Crystal record: Y2Ni2O5 (P42/m)

Y2Ni2O5 was modelled from La2Ni2O5 (P42/m; itself a constructed crystal) by replacing La by Y.

How was it computed?
Structure relaxed by HSE06 in our DFT code. Relaxed separately: r2SCAN (our DFT code), LDA+U (VASP; U = 6.2 eV on Ni d) and the machine-learned potential PET-MAD-S 1.6.

Computing times, on virtual CPUs of a shared AMD EPYC server
Method | k-points | One run
HSE06 (our DFT code) | 3×3×3 | 33 s on 2 CPUs
r2SCAN (our DFT code) | 3×3×4 | 32 s on 1 CPU
LDA+U (VASP) | 3×3×4 | not given
r2SCAN+rVV10 (our DFT code) | 3×3×4 | 21 s on 1 CPU
TM (VASP) | 3×3×4 | not given
r2SCAN0 (our DFT code) | 3×3×3 | 47 s on 2 CPUs
PET-MAD-S 1.6 | n/a | under 1 s on 1 CPU
One run is the wall time to compute the 18-atom cell from scratch, at fixed geometry with those k-points, plus any analysis of its bands, orbitals and charges, which differs between methods. Semilocal runs correct the energies, forces and stresses of HSE06 (our DFT code) and r2SCAN0 (our DFT code) for a coarse k-mesh, and a single run's time leaves them out.

The properties listed below are for a state with no moment on Ni. The HSE06 k-mesh is coarse, which can put its gap about 0.05 eV off.

What does the calculation predict?
Property | HSE06 | r2SCAN | LDA+U | PET-MAD-S 1.6
Band gap (eV) | 3.41 | 1.10 | 2.41 | n/a
Formation energy (eV/atom) | −2.597 | −2.618 | n/a | n/a
Volume per atom (Å³) | 11.34 | 11.38 | 10.75 | 11.41
Bulk modulus (GPa) | 171 | 174 | n/a | 168
Harmonic-mean electron mass (m_e) | n/a | 2.312 | n/a | n/a
Shear modulus (GPa) | 70 | 73 | n/a | 70
Debye temperature from elasticity (K) | 504 | 512 | n/a | 502

r2SCAN0 typically makes a semiconductor's gap 0.7 eV too wide. The hybrid r2SCAN0 in our DFT code disagrees on the band gap, giving 4.73 eV.

What is known of its stability?
At 0 K, PBEsol in our DFT code finds no imaginary vibration at the zone centre.

Where are the atoms?
{"space_group": "P42/m (No. 84)", "abc_angstrom": [6.239, 6.239, 5.247], "angles": [90, 90, 90], "sites": [["O", "2e", 0, 0, 0.25], ["O", "8k", 0.4057, 0.2086, 0.2579], ["Ni", "4j", 0.592, 0.3128, 0], ["Y", "4j", 0.1079, 0.2635, 0]]}

Y has 8 O at 2.21 to 2.51 Å; Ni has 4 O at 1.87 to 1.90 Å.